Relaxed structures from a DFT study of F on O's site in Y2O3 (Ia-3)

They can include metastable forms, forms that only their symmetry keeps from distorting, and reference structures, such as a clean host or a free molecule. Many lattices were held, and may come from another functional. Learned potentials proposed many of the starting structures, and made any amorphous part.

A supercell with the defect (1 F, 95 O and 64 Y atoms, net moment 1 μB), relaxed in HSE06:
160
Lattice="0 -10.6089 -10.6089 -10.6089 10.6089 0 10.6089 0 -10.6089" pbc="T T T"
O 6.798 -6.684 -20.179
O 9.564 -9.116 -19.849
O 1.375 -1.041 -19.728
Y 7.614 -5.29 -18.587
Y -2.304 0.006 -18.578
Y 5.322 -2.652 -18.244
Y -0.003 2.66 -18.225
O 9.228 -6.341 -17.411
O 3.924 -4.242 -17.406
O 1.389 1.059 -17.422
O 6.343 -6.785 -17.296
O 1.047 -3.805 -17.254
O -1.043 -1.486 -17.329
O 6.79 -3.923 -16.96
O 3.801 -1.375 -16.954
O -1.486 1.39 -16.983
Y 2.678 -2.943 -15.951
Y 0.008 0.007 -15.95
Y 7.957 -7.615 -15.916
Y 5.307 -5.306 -15.924
Y -2.658 -2.283 -15.935
Y -5.295 0.001 -15.901
Y 2.654 2.306 -15.915
O 3.82 -6.688 -14.861
O -1.455 -3.888 -14.861
O 9.117 -3.923 -14.869
O -3.812 1.378 -14.871
O 1.445 -1.429 -14.847
O 4.19 -3.814 -14.526
O -4.261 -1.504 -14.524
O 6.339 -1.5 -14.534
O -1.419 -0.95 -14.55
O 1.054 1.479 -14.546
O -1.046 3.816 -14.539
O 3.921 -9.566 -14.425
O 6.682 -6.342 -14.428
F 1.374 -4.332 -14.399
O 3.929 1.04 -14.426
Y 5.337 -7.989 -13.619
Y -0.2 -2.466 -13.492
Y -2.289 -5.31 -13.262
Y 2.312 -0.007 -13.26
Y 7.607 -0.006 -13.259
Y -2.301 5.304 -13.263
Y 3.086 -5.365 -13.201
Y -2.966 -0.067 -13.192
Y 0.003 -7.961 -12.922
Y -5.317 -2.65 -12.904
Y 5.303 -2.648 -12.91
Y 0.004 2.653 -12.92
O 1.404 -6.342 -12.13
O -3.91 -4.257 -12.117
O 6.684 -4.26 -12.102
O -6.718 -1.041 -12.096
O 3.943 -1.047 -12.098
O -1.391 1.117 -12.109
O 1.382 4.262 -12.092
O 4.282 -6.796 -11.988
O -0.992 -3.915 -12.005
O 1.113 -1.499 -11.988
O -4.263 1.484 -11.98
O 6.349 1.485 -11.993
O 4.261 3.811 -11.988
O -1.042 6.797 -11.988
O 1.487 -9.22 -11.657
O -1.48 -6.711 -11.665
O 6.796 -1.386 -11.655
O 1.484 1.369 -11.67
O 3.832 -3.938 -11.642
O -3.926 -1.387 -11.6
O -1.491 3.945 -11.647
Y -2.596 -2.947 -10.684
Y -0.069 -0.061 -10.668
Y 2.653 -7.614 -10.599
Y -5.289 -5.292 -10.611
Y 0.005 -5.318 -10.601
Y -7.962 -2.303 -10.608
Y 2.657 -2.308 -10.595
Y -5.327 0.009 -10.608
Y 5.306 0 -10.607
Y -2.652 2.313 -10.61
Y 7.956 2.302 -10.616
Y 2.647 2.989 -10.613
Y -5.287 5.309 -10.59
Y 0.001 5.302 -10.609
Y -2.647 7.609 -10.614
O 1.5 -3.935 -9.559
O -6.813 1.395 -9.553
O 3.816 1.379 -9.566
O -3.814 3.931 -9.557
O -1.488 9.228 -9.578
O -1.507 -1.387 -9.495
O 1.491 6.683 -9.547
O 1.061 -6.809 -9.233
O -4.255 -3.806 -9.24
O -6.369 -1.483 -9.22
O 4.266 -1.487 -9.223
O -1.057 1.48 -9.235
O 1.048 3.814 -9.222
O -4.258 6.8 -9.226
O -1.369 -4.26 -9.137
O 1.373 -1.057 -9.126
O 6.685 1.047 -9.123
O -3.936 1.053 -9.112
O -6.679 4.264 -9.12
O 3.924 4.263 -9.117
O -1.381 6.349 -9.112
Y -0.002 -2.652 -8.296
Y -5.304 2.653 -8.3
Y 5.304 2.655 -8.307
Y -0.004 7.963 -8.313
Y 2.309 -5.304 -7.953
Y -7.613 0.012 -7.966
Y -2.312 0.001 -7.953
Y 2.993 -0.003 -7.963
Y -3.014 5.312 -7.963
Y 2.309 5.302 -7.958
Y 0.002 2.625 -7.629
Y -5.31 7.963 -7.603
O -3.932 -1.046 -6.791
O 1.38 1.048 -6.795
O -1.388 4.261 -6.808
O -6.68 6.347 -6.793
O -3.925 9.569 -6.799
O 1.049 -3.817 -6.68
O -1.044 -1.493 -6.665
O -6.344 1.487 -6.683
O 4.258 1.492 -6.685
O -4.258 3.814 -6.682
O 3.812 -1.381 -6.348
O -1.487 1.385 -6.347
O -9.12 3.925 -6.348
O 1.47 3.937 -6.334
O -3.812 6.683 -6.348
Y -0.085 5.289 -5.385
Y -0.002 -5.305 -5.307
Y -2.652 -2.307 -5.304
Y -5.3 0.004 -5.305
Y -0.004 -0.004 -5.303
Y 2.652 2.302 -5.305
Y -2.667 2.987 -5.305
Y -5.304 5.308 -5.296
Y -7.957 7.607 -5.302
O 1.486 -1.382 -4.261
O -3.814 1.373 -4.263
O -6.792 3.921 -4.259
O 1.043 1.491 -3.929
O -1.034 3.829 -3.949
O -6.356 6.787 -3.923
O -1.386 -1.045 -3.812
O -3.918 4.249 -3.818
O -9.231 6.346 -3.811
Y -0.002 -2.654 -3.002
Y -5.307 2.652 -2.997
Y 2.297 -0.003 -2.655
Y -7.609 5.302 -2.648
O -1.379 1.039 -1.501
O -9.575 9.119 -1.38
O -6.798 6.683 -1.039
Y -0.002 0.002 -0.006
